Relaxed point defects in GeS2 (P21/c)

Each is one defect in a periodic cell, named by the atoms that it adds and removes. Nearby atoms may have rearranged, and its site needn't be the most stable one. Unless it was free, the lattice is the bulk crystal's, which may come from another functional.

W in place of one Ge atom (Ge31S64W, charge +1, atomic moments summing to 0.9 μB), loosely relaxed in r2SCAN+rVV10:
96
Lattice="6.5523 0 11.4484 6.886 0 -11.4385 0 16.1224 0" pbc="T T T"
S 7.335 5.32 -10.298
S 7.972 10.927 -9.061
Ge 5.67 4.936 -8.861
Ge 5.778 10.519 -8.94
Ge 8 13.03 -8.329
Ge 7.893 2.47 -8.219
S 5.69 2.836 -8.133
S 9.008 4.158 -7.249
S 8.332 0.58 -7.112
S 5.636 6.296 -7.099
S 4.993 9.885 -6.938
S 6.317 13.396 -6.908
S 3.952 2.658 -4.601
S 7.275 2.746 -4.586
S 10.675 2.707 -4.595
S 7.776 9.737 -4.352
S 8.799 6.392 -4.337
S 5.283 15.562 -4.312
S 4.644 11.983 -4.164
S 11.393 8.438 -3.521
Ge 2.31 8.123 -3.37
S 4.521 8.476 -3.394
S 7.953 13.309 -3.275
Ge 2.252 2.437 -3.174
Ge 8.966 2.395 -3.206
Ge 5.586 3.081 -3.166
W 9.112 8.284 -3.173
Ge 5.718 13.692 -3.19
Ge 11.434 10.514 -2.666
Ge 7.859 11.212 -2.637
S 5.599 5.213 -2.494
Ge 4.552 10.515 -2.501
Ge 7.8 5.523 -2.431
Ge 11.171 0.024 -2.335
Ge 4.467 0.052 -2.306
S 8.961 0.359 -2.303
S 2.269 0.418 -2.22
S 2.265 3.964 -1.566
S 8.977 3.862 -1.531
S 12.227 1.746 -1.359
S 5.571 1.773 -1.374
S 1.462 7.499 -1.393
S 9.544 10.348 -1.41
S 8.225 7.396 -1.257
S 4.932 14.298 -1.19
S 11.631 14.259 -1.238
S 2.861 10.828 -1.096
S 6.286 10.793 -1.129
S 3.873 5.342 1.15
S 8.488 1.83 1.229
S 1.818 1.864 1.221
S 7.162 5.298 1.204
S 10.569 5.336 1.158
S 5.214 8.635 1.41
S 11.916 8.624 1.396
S 1.159 14.393 1.357
S 7.868 14.358 1.384
S 11.148 12.155 1.537
S 4.486 12.178 1.562
S 4.457 15.722 2.246
S 11.159 15.709 2.236
Ge 2.256 16.102 2.323
Ge 8.957 16.079 2.337
Ge 2.148 5.623 2.528
Ge 5.624 10.518 2.542
S 7.82 10.903 2.46
Ge 5.48 4.928 2.626
Ge 8.872 5.601 2.578
Ge 7.706 2.447 3.237
Ge 7.838 13.016 3.154
Ge 4.465 13.698 3.177
Ge 11.163 13.678 3.155
S 5.506 2.832 3.361
S 2.153 7.667 3.419
Ge 4.358 8.012 3.388
Ge 11.095 8.01 3.393
S 8.893 7.648 3.467
S 8.861 4.104 4.208
S 8.151 0.557 4.342
S 5.435 6.305 4.372
S 4.793 9.879 4.524
S 2.743 13.433 4.567
S 6.161 13.415 4.572
S 9.48 13.423 4.591
S 7.1 2.706 6.89
S 8.423 6.27 6.928
S 7.833 9.877 7.117
S 5.129 15.574 7.102
S 4.439 12.032 7.199
S 7.786 13.323 8.123
Ge 5.589 13.697 8.206
Ge 5.421 3.087 8.307
Ge 7.638 5.607 8.922
Ge 7.814 11.233 8.876
S 5.445 5.189 9.037
S 6.101 10.863 10.285

W in place of one Ge atom (Ge31S64W, charge -4), loosely relaxed in r2SCAN+rVV10:
96
Lattice="6.5523 0 11.4484 6.886 0 -11.4385 0 16.1224 0" pbc="T T T"
S 7.324 5.313 -10.278
Ge 5.778 10.533 -9.029
S 7.999 10.989 -9.016
Ge 5.655 4.923 -8.795
Ge 8.036 13.055 -8.261
Ge 7.929 2.489 -8.165
S 5.731 2.767 -8.202
S 9.034 4.181 -7.213
S 5.032 9.788 -7.09
S 8.399 0.636 -7.013
S 5.612 6.168 -7.007
S 6.364 13.553 -6.879
S 4.189 2.691 -4.777
S 10.716 2.561 -4.533
S 8.492 6.381 -4.489
S 5.423 15.564 -4.38
S 7.501 3.182 -4.303
S 8.031 9.959 -4.259
S 4.801 11.975 -4.255
Ge 2.338 2.462 -3.574
Ge 2.53 8.061 -3.594
S 4.736 8.456 -3.396
Ge 8.997 8.179 -3.292
Ge 5.629 3.196 -3.172
S 11.197 8.434 -3.214
Ge 5.791 13.68 -3.219
S 8.003 13.344 -3.131
W 9.304 2.359 -2.799
S 2.228 0.386 -2.709
S 8.501 0.34 -2.618
Ge 4.56 10.523 -2.568
Ge 4.411 0.072 -2.478
Ge 7.613 5.666 -2.548
S 5.409 5.27 -2.371
Ge 7.974 11.227 -2.444
Ge 11.347 10.45 -2.204
S 2.255 3.829 -1.804
Ge 10.759 15.653 -1.79
S 1.587 7.44 -1.639
S 5.36 1.802 -1.429
S 8.852 4.21 -1.43
S 7.997 7.591 -1.392
S 10.964 1.921 -1.278
S 2.806 10.808 -1.316
S 4.813 14.335 -1.305
S 6.213 10.908 -1.11
S 12.405 14.055 -0.974
S 9.516 10.756 -0.937
S 12.024 8.934 0.931
S 7.12 5.294 1.138
S 10.625 5.32 1.124
S 3.839 5.352 1.149
S 8.36 1.773 1.176
S 1.92 1.87 1.293
S 5.208 8.663 1.445
S 7.83 14.283 1.439
S 1.281 14.44 1.441
S 4.518 12.214 1.605
S 11.203 12.267 1.562
S 11.106 15.73 2.201
Ge 8.901 16.06 2.309
Ge 2.341 0.01 2.441
S 4.534 15.73 2.384
Ge 2.122 5.626 2.541
Ge 8.871 5.64 2.474
Ge 5.482 4.966 2.6
Ge 5.617 10.53 2.595
S 7.823 10.886 2.616
Ge 11.168 7.888 3.095
Ge 7.683 2.453 3.214
Ge 11.184 13.724 3.193
S 5.483 2.868 3.343
Ge 7.841 13.013 3.273
Ge 4.497 13.682 3.272
S 8.865 7.604 3.443
S 2.132 7.684 3.408
Ge 4.335 8.032 3.414
S 8.885 4.106 4.081
S 8.153 0.57 4.322
S 5.384 6.304 4.379
S 4.74 9.899 4.563
S 2.778 13.418 4.661
S 6.162 13.405 4.696
S 9.512 13.491 4.653
S 7.281 2.849 6.486
S 8.684 6.151 6.768
S 8.214 9.757 6.755
S 4.823 15.488 7.486
S 4.502 11.949 7.596
S 7.894 13.27 7.702
Ge 5.663 2.788 8.302
Ge 5.806 13.699 8.334
Ge 7.613 11.102 8.585
S 5.549 5.113 8.72
Ge 7.694 5.548 8.695
S 6.164 10.352 10.602

W in place of one Ge atom (Ge31S64W, charge -3, atomic moments summing to 0.8 μB), loosely relaxed in r2SCAN+rVV10:
96
Lattice="6.5523 0 11.4484 6.886 0 -11.4385 0 16.1224 0" pbc="T T T"
S 7.418 5.259 -10.382
Ge 5.696 4.886 -9.005
S 8.05 10.936 -8.942
Ge 5.87 10.462 -8.818
S 5.714 2.79 -8.268
Ge 7.918 2.477 -8.2
Ge 8.053 13.044 -8.23
S 9.015 4.171 -7.243
S 5.634 6.174 -7.186
S 8.337 0.623 -7.037
S 5.082 9.725 -6.853
S 6.355 13.417 -6.837
S 4.216 2.63 -4.886
S 8.434 6.467 -4.719
S 10.776 2.584 -4.448
S 5.396 15.548 -4.394
S 7.547 3.231 -4.293
S 8.007 10.065 -4.338
S 4.712 12.006 -4.142
Ge 2.312 2.491 -3.723
Ge 8.916 8.2 -3.455
Ge 2.446 8.053 -3.405
S 11.149 8.427 -3.428
S 4.655 8.479 -3.385
Ge 5.607 3.201 -3.257
Ge 5.762 13.733 -3.156
S 7.971 13.391 -3.05
S 2.163 0.416 -2.822
Ge 7.597 5.609 -2.783
W 9.316 2.408 -2.727
Ge 4.338 0.115 -2.527
S 8.414 0.404 -2.471
S 5.374 5.285 -2.5
Ge 11.305 10.441 -2.496
Ge 4.623 10.518 -2.497
Ge 7.989 11.247 -2.47
S 2.368 3.833 -1.921
Ge 10.602 15.757 -1.696
S 7.936 7.596 -1.587
S 5.297 1.839 -1.491
S 8.935 4.338 -1.527
S 1.617 7.35 -1.468
S 4.739 14.404 -1.286
S 10.993 1.886 -1.147
S 9.62 10.744 -1.055
S 2.9 10.774 -1.117
S 6.283 10.859 -1.069
S 11.999 13.851 -0.83
S 10.685 5.3 0.933
S 7.157 5.339 1.029
S 3.903 5.314 1.091
S 8.508 1.846 1.245
S 1.896 1.84 1.259
S 12.108 8.61 1.427
S 5.254 8.688 1.403
S 1.24 14.392 1.447
S 7.875 14.351 1.427
S 4.516 12.252 1.635
S 11.161 12.04 1.698
S 11.186 15.632 2.198
Ge 8.952 5.582 2.31
Ge 8.992 16.096 2.332
S 4.502 15.745 2.396
Ge 2.301 16.115 2.428
Ge 5.562 4.951 2.535
Ge 2.192 5.582 2.485
Ge 5.622 10.548 2.58
S 7.82 10.936 2.568
S 8.968 7.657 3.182
Ge 7.835 13.063 3.238
Ge 11.192 13.652 3.222
Ge 7.751 2.48 3.281
S 5.54 2.859 3.274
S 2.18 7.66 3.307
Ge 11.164 7.934 3.346
Ge 4.494 13.716 3.309
Ge 4.381 8.013 3.361
S 8.848 4.257 4.079
S 5.463 6.306 4.309
S 8.265 0.596 4.359
S 4.768 9.873 4.538
S 2.773 13.436 4.694
S 6.191 13.455 4.699
S 9.498 13.472 4.659
S 7.27 2.962 6.357
S 8.527 6.284 6.808
S 7.96 9.812 7.093
S 4.489 11.991 7.39
S 4.841 15.524 7.629
S 7.775 13.229 8.148
Ge 5.752 2.663 8.416
Ge 5.574 13.66 8.518
Ge 7.64 5.506 8.759
S 5.531 5.045 8.856
Ge 7.803 11.138 8.868
S 6.199 10.491 10.274

Au in place of one Ge atom (AuGe31S64, charge -1), loosely relaxed in r2SCAN+rVV10:
96
Lattice="6.5523 0 11.4484 6.886 0 -11.4385 0 16.1224 0" pbc="T T T"
S 7.34 5.332 -10.273
S 7.968 10.931 -9.121
Ge 5.776 10.515 -8.972
Ge 5.643 4.938 -8.875
Ge 7.992 13.009 -8.326
Ge 7.888 2.478 -8.172
S 5.679 2.831 -8.154
S 8.931 4.189 -7.166
S 8.314 0.574 -7.08
S 5.602 6.291 -7.111
S 4.992 9.895 -6.97
S 6.304 13.343 -6.906
S 3.884 2.563 -4.667
S 7.726 10.009 -4.717
S 7.268 2.518 -4.581
S 10.61 2.785 -4.467
S 5.294 15.523 -4.261
S 4.558 12.099 -4.083
S 9.074 6.25 -4.034
S 4.589 8.483 -3.569
Ge 2.393 8.151 -3.429
Ge 5.546 3.056 -3.273
Ge 2.213 2.442 -3.199
Ge 8.901 2.41 -3.081
S 7.98 13.318 -3.061
Ge 5.785 13.679 -3.081
Ge 7.898 11.062 -2.934
S 5.52 5.215 -2.844
Ge 11.508 10.495 -2.823
Au 9.48 8.1 -2.65
Ge 4.668 10.477 -2.565
Ge 7.696 5.589 -2.449
Ge 4.419 0.049 -2.308
Ge 11.269 0.111 -2.257
S 2.208 0.423 -2.247
S 9.058 0.371 -2.175
S 2.255 3.974 -1.594
S 9.646 10.263 -1.529
S 5.47 1.821 -1.418
S 8.583 3.793 -1.401
S 1.59 7.53 -1.423
S 12.283 1.872 -1.296
S 7.757 7.391 -1.216
S 6.395 10.73 -1.234
S 2.948 10.716 -1.142
S 4.902 14.358 -1.121
S 11.784 14.368 -1.15
S 10.551 5.314 1.124
S 3.842 5.316 1.232
S 7.096 5.32 1.242
S 8.452 1.814 1.267
S 1.857 1.885 1.278
S 5.17 8.609 1.446
S 11.921 8.617 1.371
S 1.163 14.409 1.381
S 7.858 14.361 1.391
S 4.501 12.2 1.524
S 11.146 12.157 1.503
S 4.461 15.724 2.312
S 11.136 15.701 2.274
S 7.809 10.89 2.419
Ge 2.262 16.104 2.365
Ge 8.933 16.067 2.375
Ge 8.859 5.605 2.545
Ge 5.605 10.518 2.514
Ge 2.119 5.648 2.601
Ge 5.463 4.951 2.71
Ge 7.826 12.991 3.14
Ge 11.161 13.647 3.151
Ge 4.454 13.669 3.183
Ge 7.695 2.451 3.278
S 5.5 2.849 3.447
S 8.889 7.652 3.428
Ge 11.092 8.021 3.371
S 2.127 7.686 3.495
Ge 4.33 8.052 3.456
S 8.87 4.122 4.197
S 8.136 0.556 4.382
S 5.397 6.333 4.448
S 4.793 9.956 4.521
S 2.736 13.387 4.571
S 6.161 13.383 4.569
S 9.47 13.39 4.578
S 7.043 2.778 6.899
S 8.44 6.287 6.899
S 7.904 9.917 7.077
S 5.248 15.67 7.191
S 4.452 12.225 7.251
S 4.6 8.567 7.604
S 7.884 13.347 8.157
Ge 5.692 13.766 8.28
Ge 5.4 3.199 8.359
Ge 7.67 5.658 8.906
Ge 7.896 11.233 8.872
S 5.464 5.32 9.012
S 6.136 10.886 10.2

Au in place of one Ge atom (AuGe31S64, charge +1), loosely relaxed in r2SCAN+rVV10:
96
Lattice="6.5523 0 11.4484 6.886 0 -11.4385 0 16.1224 0" pbc="T T T"
S 7.314 5.587 -10.082
S 7.903 10.878 -9.002
Ge 5.697 10.54 -8.889
Ge 5.561 5.02 -8.815
Ge 7.731 2.385 -8.393
S 5.549 2.86 -8.299
Ge 7.972 12.987 -8.297
S 9.018 7.702 -7.448
S 8.124 0.506 -7.252
S 8.867 3.911 -7.206
S 5.481 6.305 -6.996
S 4.925 9.949 -6.878
S 6.28 13.402 -6.902
S 8.275 10.138 -4.96
Au 8.827 7.807 -4.91
S 9.373 5.55 -4.767
S 3.987 2.722 -4.61
S 7.357 2.39 -4.528
S 10.736 2.587 -4.431
S 5.399 15.566 -4.283
S 4.545 12.135 -4.188
S 4.191 8.631 -3.954
Ge 2.191 7.979 -3.328
S 7.971 13.179 -3.264
Ge 5.697 3.112 -3.237
Ge 5.811 13.689 -3.156
Ge 2.341 2.455 -3.129
Ge 9.001 2.304 -3.047
S 5.92 5.291 -2.882
Ge 8.166 5.468 -2.922
Ge 8.016 10.959 -2.944
Ge 4.562 10.493 -2.737
S 8.556 7.628 -2.583
Ge 11.434 10.646 -2.476
Ge 4.574 0.087 -2.298
S 2.358 0.398 -2.27
Ge 11.298 0.037 -2.174
S 9.09 0.318 -2.044
S 2.395 3.945 -1.469
S 8.946 3.907 -1.509
S 6.366 10.357 -1.498
S 5.559 1.888 -1.371
S 1.643 7.423 -1.263
S 9.573 10.511 -1.341
S 12.356 1.753 -1.212
S 2.955 10.629 -1.174
S 5.038 14.348 -1.155
S 11.835 14.28 -1.116
S 1.719 1.762 1.082
S 8.434 1.876 1.222
S 7.066 5.459 1.216
S 10.488 5.472 1.184
S 1.162 14.25 1.313
S 3.719 5.575 1.414
S 7.83 14.392 1.376
S 11.79 8.647 1.47
S 4.986 8.656 1.588
S 4.421 12.188 1.569
S 11.067 12.168 1.579
S 11.103 15.743 2.244
Ge 2.161 16.033 2.236
Ge 8.898 0 2.331
S 4.377 15.746 2.253
S 7.755 10.937 2.44
Ge 8.782 5.688 2.603
Ge 5.56 10.574 2.599
Ge 5.454 5.037 2.703
Ge 2.036 5.628 2.872
Ge 7.79 13.054 3.146
Ge 7.651 2.494 3.225
Ge 4.408 13.723 3.178
Ge 11.127 13.716 3.17
S 5.451 2.911 3.336
Ge 10.995 8.065 3.487
S 8.795 7.697 3.58
Ge 4.385 8.092 3.661
S 8.792 4.156 4.203
S 8.085 0.608 4.335
S 5.469 6.338 4.525
S 2.714 13.419 4.592
S 6.114 13.453 4.567
S 9.424 13.476 4.59
S 4.845 10.015 4.66
S 7.136 2.801 7.009
S 8.218 6.148 7.03
S 5.226 15.637 7.228
S 4.497 12.12 7.322
S 7.181 9.642 7.369
S 5.426 8.758 7.983
S 7.883 13.226 8.124
Ge 5.688 13.746 8.286
Ge 5.457 3.088 8.462
Ge 7.633 5.514 9.114
Ge 7.751 11.264 9.109
S 5.446 5.163 9.292
S 6.09 11.085 10.527

Au in place of one Ge atom (AuGe31S64, charge +3), loosely relaxed in r2SCAN+rVV10:
96
Lattice="6.5523 0 11.4484 6.886 0 -11.4385 0 16.1224 0" pbc="T T T"
S 7.361 5.353 -9.988
S 7.938 11.118 -9.147
Ge 5.755 10.665 -8.933
Ge 5.602 5.102 -8.63
Ge 7.967 13.189 -8.328
Ge 7.611 2.36 -7.911
S 5.548 3.039 -7.692
S 8.992 7.891 -7.68
S 8.271 0.527 -6.917
S 9.186 4.235 -6.924
S 5.581 6.486 -6.908
S 5.007 10.099 -6.901
S 6.259 13.492 -6.935
Au 8.715 7.72 -5.287
S 9.31 5.409 -5.144
S 8.276 10.028 -5.049
S 3.897 2.485 -4.637
S 7.348 2.37 -4.547
S 10.71 2.468 -4.399
S 5.424 15.476 -4.262
S 4.491 12.106 -4.168
S 4.083 8.606 -4.109
Ge 2.133 7.894 -3.393
Ge 5.589 2.984 -3.312
S 7.97 12.964 -3.307
S 5.752 5.222 -3.152
Ge 2.292 2.288 -3.086
Ge 7.948 5.296 -3.15
Ge 5.828 13.586 -3.139
Ge 8.969 2.177 -3.035
S 8.707 7.375 -2.975
Ge 7.972 10.746 -2.954
Ge 4.491 10.393 -2.8
Ge 11.388 10.497 -2.521
Ge 4.599 16.117 -2.277
S 2.38 0.279 -2.131
Ge 11.259 16.046 -2.137
S 9.035 0.238 -1.982
S 8.857 3.937 -1.651
S 6.31 10.062 -1.602
S 2.405 3.855 -1.502
S 5.574 1.855 -1.405
S 9.526 10.204 -1.397
S 1.64 7.329 -1.311
S 12.308 1.649 -1.167
S 2.911 10.514 -1.212
S 11.787 14.166 -1.091
S 5.14 14.292 -1.123
S 8.445 1.99 1.237
S 10.595 5.426 1.284
S 7.153 5.566 1.254
S 3.783 5.56 1.398
S 7.792 14.508 1.381
S 1.172 14.629 1.398
S 11.931 8.704 1.492
S 5.007 8.785 1.501
S 11.029 12.22 1.546
S 4.37 12.348 1.543
S 1.761 2.152 1.592
S 11.108 15.813 2.18
Ge 8.911 0.088 2.315
S 7.738 11.053 2.347
S 4.47 15.916 2.391
Ge 2.284 0.123 2.471
Ge 5.549 10.726 2.514
Ge 5.541 5.142 2.725
Ge 8.866 5.765 2.659
Ge 2.127 5.784 2.834
Ge 7.79 13.144 3.134
Ge 11.107 13.786 3.124
Ge 4.426 13.826 3.208
Ge 7.724 2.58 3.268
S 5.531 3.049 3.441
Ge 11.08 8.208 3.501
S 8.889 7.792 3.588
Ge 4.441 8.251 3.573
S 8.143 0.679 4.343
S 8.866 4.234 4.262
S 5.451 6.502 4.507
S 4.837 10.159 4.585
S 6.116 13.472 4.586
S 2.7 13.554 4.595
S 9.428 13.559 4.569
S 7.101 2.628 7.039
S 8.173 6.044 6.989
S 7.134 9.547 7.316
S 4.388 12.029 7.337
S 5.149 15.531 7.254
S 5.379 8.641 7.892
S 7.808 13.126 8.11
Ge 5.615 13.629 8.301
Ge 5.447 2.971 8.498
Ge 7.628 5.418 9.079
Ge 7.695 11.158 9.083
S 5.438 5.054 9.295
S 6.027 10.94 10.489

Au in place of one Ge atom (AuGe31S64, charge -3), loosely relaxed in r2SCAN+rVV10:
96
Lattice="6.5523 0 11.4484 6.886 0 -11.4385 0 16.1224 0" pbc="T T T"
S 7.354 5.338 -10.25
S 7.916 10.91 -9.082
Ge 5.712 10.535 -8.976
Ge 5.679 4.974 -8.819
Ge 7.964 12.973 -8.262
Ge 7.883 2.453 -8.194
S 5.685 2.862 -8.11
S 9.021 4.118 -7.229
S 8.273 0.563 -7.071
S 5.649 6.323 -7.057
S 4.948 9.944 -6.948
S 6.296 13.362 -6.842
S 10.702 2.7 -4.554
S 3.963 2.764 -4.576
S 7.312 2.686 -4.544
S 8.643 6.199 -4.505
S 7.667 9.77 -4.465
S 5.185 15.524 -4.403
S 4.579 12.081 -4.043
S 8.148 13.598 -3.707
S 4.599 8.514 -3.576
Ge 8.834 8.291 -3.539
S 11.089 8.54 -3.535
Ge 2.428 8.128 -3.405
Ge 2.293 2.402 -3.155
Ge 6.037 13.628 -3.233
Ge 9.001 2.466 -3.123
Ge 5.629 3.131 -3.14
Ge 7.87 5.671 -2.519
Ge 4.692 10.508 -2.478
S 5.654 5.22 -2.421
Ge 11.101 10.484 -2.428
Ge 4.544 16.106 -2.398
Ge 11.229 0.033 -2.305
S 2.326 0.394 -2.207
S 9.038 0.445 -2.191
Au 7.728 11.912 -2.119
S 2.211 3.907 -1.528
S 8.968 3.967 -1.511
S 5.576 1.756 -1.416
S 12.327 1.77 -1.364
S 1.587 7.471 -1.403
S 8.217 7.54 -1.431
S 2.827 10.633 -1.197
S 11.677 14.306 -1.168
S 5.174 14.359 -1.224
S 6.186 10.581 -0.92
S 9.591 10.701 -0.944
S 8.515 1.809 1.225
S 3.867 5.347 1.176
S 7.181 5.364 1.18
S 10.602 5.362 1.168
S 1.795 1.815 1.253
S 5.128 8.594 1.367
S 11.876 8.61 1.411
S 4.567 12.247 1.424
S 1.135 14.355 1.422
S 7.862 14.35 1.381
S 11.105 12.197 1.521
S 4.418 15.7 2.346
S 11.149 15.709 2.318
Ge 5.606 10.516 2.392
S 7.819 10.873 2.383
Ge 8.947 16.047 2.351
Ge 2.225 16.058 2.38
Ge 5.518 4.984 2.619
Ge 2.165 5.632 2.587
Ge 8.887 5.632 2.564
Ge 7.818 12.966 3.132
Ge 7.724 2.449 3.218
Ge 4.428 13.609 3.164
Ge 11.161 13.645 3.2
S 5.531 2.869 3.322
Ge 11.104 8.043 3.432
Ge 4.361 8.051 3.403
S 2.163 7.643 3.528
S 8.901 7.642 3.517
S 8.87 4.114 4.182
S 8.119 0.563 4.341
S 5.464 6.331 4.379
S 4.809 9.964 4.433
S 2.744 13.313 4.594
S 6.141 13.344 4.557
S 9.435 13.394 4.595
S 7.139 2.677 6.893
S 8.532 6.206 6.945
S 7.755 9.745 7.08
S 5.16 15.528 7.153
S 4.397 11.983 7.326
S 7.756 13.231 8.155
Ge 5.468 3.116 8.307
Ge 5.556 13.603 8.266
Ge 7.697 5.61 8.919
Ge 7.741 11.099 8.856
S 5.484 5.241 8.956
S 6.07 10.748 10.262

Au in place of one Ge atom (AuGe31S64, charge -2, atomic moments summing to 0.7 μB), loosely relaxed in r2SCAN+rVV10:
96
Lattice="6.5523 0 11.4484 6.886 0 -11.4385 0 16.1224 0" pbc="T T T"
S 7.3 5.313 -10.318
Ge 5.627 4.96 -8.882
Ge 5.742 10.535 -8.88
S 7.939 10.935 -8.92
Ge 7.841 2.46 -8.256
S 5.641 2.85 -8.175
Ge 7.959 13.029 -8.187
S 8.994 4.127 -7.314
S 8.236 0.589 -7.106
S 5.579 6.274 -7.093
S 4.935 9.89 -6.882
S 6.23 13.425 -6.84
S 7.289 2.603 -4.654
S 8.557 9.75 -4.668
S 10.693 2.601 -4.61
S 3.924 2.725 -4.645
S 8.938 6.093 -4.603
S 5.071 15.566 -4.435
S 4.303 12.019 -3.999
S 7.754 13.216 -3.822
Ge 9.341 8.067 -3.559
Ge 5.702 13.661 -3.363
Ge 5.624 3.122 -3.264
S 11.553 8.327 -3.27
Ge 2.263 2.426 -3.191
Ge 8.965 2.363 -3.217
Ge 2.47 8.155 -3.232
S 4.65 8.535 -3.162
S 5.716 5.255 -2.692
Ge 7.942 5.603 -2.681
Au 8.005 11.078 -2.69
Ge 4.485 0.042 -2.381
S 8.974 0.342 -2.282
Ge 11.287 10.341 -2.313
Ge 4.641 10.631 -2.278
Ge 11.175 16.09 -2.299
S 2.28 0.44 -2.199
S 2.22 3.929 -1.568
S 8.92 3.876 -1.609
S 8.319 7.484 -1.595
S 5.563 1.814 -1.48
S 12.25 1.729 -1.387
S 1.517 7.445 -1.311
S 5.097 14.362 -1.274
S 11.603 14.277 -1.099
S 9.609 10.362 -0.959
S 6.273 11.092 -0.956
S 2.838 10.719 -0.939
S 3.841 5.374 1.083
S 7.146 5.387 1.09
S 10.563 5.369 1.098
S 1.755 1.802 1.198
S 8.475 1.855 1.184
S 5.142 8.709 1.329
S 1.145 14.337 1.441
S 7.786 14.396 1.402
S 11.96 8.631 1.452
S 11.094 12.142 1.562
S 4.473 12.31 1.56
S 11.104 15.716 2.227
Ge 8.91 16.1 2.315
S 4.408 15.751 2.377
Ge 2.208 16.076 2.362
Ge 5.482 5.013 2.533
Ge 2.129 5.629 2.489
Ge 8.845 5.664 2.482
Ge 5.575 10.584 2.461
S 7.78 10.949 2.459
Ge 7.693 2.5 3.18
Ge 7.78 13.047 3.179
Ge 11.136 13.681 3.156
S 5.497 2.908 3.265
Ge 4.321 8.087 3.322
Ge 4.408 13.698 3.274
S 2.124 7.66 3.392
S 8.875 7.683 3.413
Ge 11.085 8.031 3.417
S 8.816 4.183 4.135
S 8.118 0.626 4.313
S 5.425 6.37 4.288
S 4.737 9.951 4.453
S 6.129 13.415 4.638
S 9.433 13.492 4.589
S 2.713 13.433 4.694
S 7.114 2.651 6.853
S 8.582 6.31 7.002
S 5.132 15.422 7.189
S 7.882 9.832 7.269
S 4.42 11.875 7.456
Ge 5.439 3.053 8.27
S 7.762 13.28 8.312
Ge 5.546 13.542 8.374
S 5.463 5.18 8.922
Ge 7.664 5.625 8.92
Ge 7.812 11.175 9.051
S 6.127 10.825 10.45

Au in place of one Ge atom (AuGe31S64, atomic moments summing to 0.7 μB), loosely relaxed in r2SCAN+rVV10:
96
Lattice="6.5523 0 11.4484 6.886 0 -11.4385 0 16.1224 0" pbc="T T T"
S 7.357 5.343 -10.257
S 7.984 10.957 -9.159
Ge 5.797 10.527 -8.987
Ge 5.677 4.949 -8.84
Ge 8.002 13.042 -8.376
Ge 7.914 2.498 -8.158
S 5.705 2.847 -8.112
S 8.977 4.204 -7.162
S 8.352 0.592 -7.077
S 5.659 6.314 -7.082
S 5.057 9.91 -6.962
S 6.325 13.37 -6.938
S 3.905 2.58 -4.6
S 7.261 2.647 -4.539
S 10.616 2.793 -4.482
S 7.869 9.76 -4.48
S 5.254 15.513 -4.311
S 4.662 11.959 -4.179
S 8.863 6.295 -4.072
S 4.565 8.437 -3.471
Ge 2.358 8.114 -3.413
Ge 2.21 2.43 -3.16
Ge 5.543 3.031 -3.17
S 7.953 13.284 -3.235
Ge 5.734 13.653 -3.178
Ge 8.919 2.432 -3.082
Ge 11.472 10.509 -2.888
Au 9.3 8.187 -2.755
Ge 7.879 11.113 -2.782
S 5.475 5.154 -2.56
Ge 4.608 10.459 -2.541
Ge 7.658 5.555 -2.362
Ge 4.413 0.007 -2.321
Ge 11.25 0.108 -2.28
S 2.213 0.404 -2.218
S 9.036 0.377 -2.21
S 2.222 3.953 -1.546
S 9.628 10.298 -1.512
S 5.52 1.712 -1.377
S 8.713 3.83 -1.384
S 1.536 7.525 -1.412
S 12.27 1.852 -1.302
S 7.771 7.393 -1.155
S 2.891 10.777 -1.156
S 6.339 10.752 -1.189
S 4.88 14.26 -1.2
S 11.759 14.349 -1.194
S 3.869 5.331 1.229
S 10.577 5.339 1.175
S 8.466 1.84 1.281
S 1.859 1.918 1.28
S 7.149 5.32 1.271
S 1.156 14.457 1.35
S 5.185 8.616 1.418
S 11.918 8.622 1.379
S 7.869 14.383 1.38
S 4.496 12.198 1.494
S 11.156 12.159 1.489
S 4.47 15.735 2.254
S 11.145 15.713 2.266
Ge 2.275 0.011 2.351
S 7.829 10.903 2.367
Ge 8.943 16.086 2.375
Ge 5.627 10.53 2.477
Ge 8.891 5.615 2.606
Ge 2.147 5.656 2.601
Ge 5.484 4.959 2.71
Ge 7.837 12.996 3.114
Ge 4.47 13.685 3.136
Ge 11.165 13.658 3.132
Ge 7.707 2.461 3.295
Ge 11.13 8.024 3.397
Ge 4.36 8.065 3.436
S 5.512 2.863 3.459
S 2.158 7.7 3.488
S 8.926 7.663 3.497
S 8.893 4.114 4.238
S 8.142 0.557 4.386
S 5.429 6.356 4.436
S 4.829 9.974 4.489
S 2.745 13.414 4.523
S 6.163 13.383 4.534
S 9.479 13.383 4.56
S 7.057 2.767 6.918
S 8.439 6.243 6.927
S 7.896 9.867 7.046
S 4.422 12.23 7.196
S 5.227 15.682 7.157
S 4.454 8.595 7.504
S 7.851 13.325 8.09
Ge 5.666 13.778 8.231
Ge 5.399 3.189 8.36
Ge 7.852 11.218 8.812
Ge 7.649 5.633 8.934
S 5.443 5.306 9.027
S 6.095 10.829 10.14
